Relaxed structures: P63mc GaN(10-10) on Fm-3m ZrO2(111)

2 cells of GaN(10-10) on 3 of ZrO2(111), with [1-213] along [1-21]; the film is strained by +4.0% and −2.2% in the plane and −0.1% along its normal. The learned potential PET-MAD placed the film on the substrate, for up to three pairs of terminations. DFT then relaxed up to 6 Å on each side of the interface, with the rest of the substrate held and the rest of the film rigid, and the same atoms of each slab alone.

The strained slab of P63mc GaN(10-10) alone (28 Ga and 28 N atoms), relaxed in r2SCAN+rVV10:
56
Lattice="0 6.2226 0 -5.3889 -3.1113 0 0 0 30.72" pbc="T T F"
N -3.176 0.233 6.685
N -0.481 4.9 6.686
Ga -2.277 1.789 6.933
Ga -4.972 3.344 6.933
Ga -2.178 -1.149 7.47
Ga -4.872 0.406 7.47
N -0.478 1.794 7.543
N -3.172 3.35 7.543
N -1.841 -0.565 9.391
N -4.535 0.99 9.391
Ga -0.854 1.145 9.437
Ga -3.548 2.7 9.437
N -4.53 -2.113 10.319
Ga -3.53 -0.379 10.302
N -1.836 2.554 10.319
Ga -0.835 4.288 10.302
Ga -4.886 -2.728 12.143
N -3.188 0.215 12.136
Ga -2.192 1.939 12.143
N -0.494 4.882 12.136
Ga -2.192 -1.171 13.069
Ga -4.887 0.384 13.069
N -0.493 1.77 13.076
N -3.187 3.326 13.076
N -1.841 -0.562 14.89
N -4.535 0.993 14.89
Ga -0.844 1.161 14.897
Ga -3.539 2.717 14.897
N -4.534 -2.119 15.83
Ga -3.539 -0.394 15.823
N -1.84 2.548 15.83
Ga -0.845 4.273 15.823
N -3.188 0.215 17.644
N -0.494 4.882 17.644
Ga -4.886 -2.728 17.651
Ga -2.192 1.939 17.651
Ga -2.192 -1.171 18.577
Ga -4.887 0.384 18.577
N -0.493 1.77 18.584
N -3.187 3.326 18.584
N -1.835 -0.556 20.401
N -4.529 1 20.401
Ga -0.834 1.177 20.417
Ga -3.528 2.732 20.417
N -4.534 -2.122 21.333
Ga -3.548 -0.412 21.276
N -1.839 2.545 21.333
Ga -0.853 4.255 21.276
Ga -4.87 -2.705 23.247
N -3.17 0.236 23.177
Ga -2.176 1.962 23.247
N -0.475 4.903 23.177
Ga -4.969 0.23 23.78
Ga -2.274 4.897 23.78
N -0.48 1.789 24.042
N -3.175 3.345 24.042
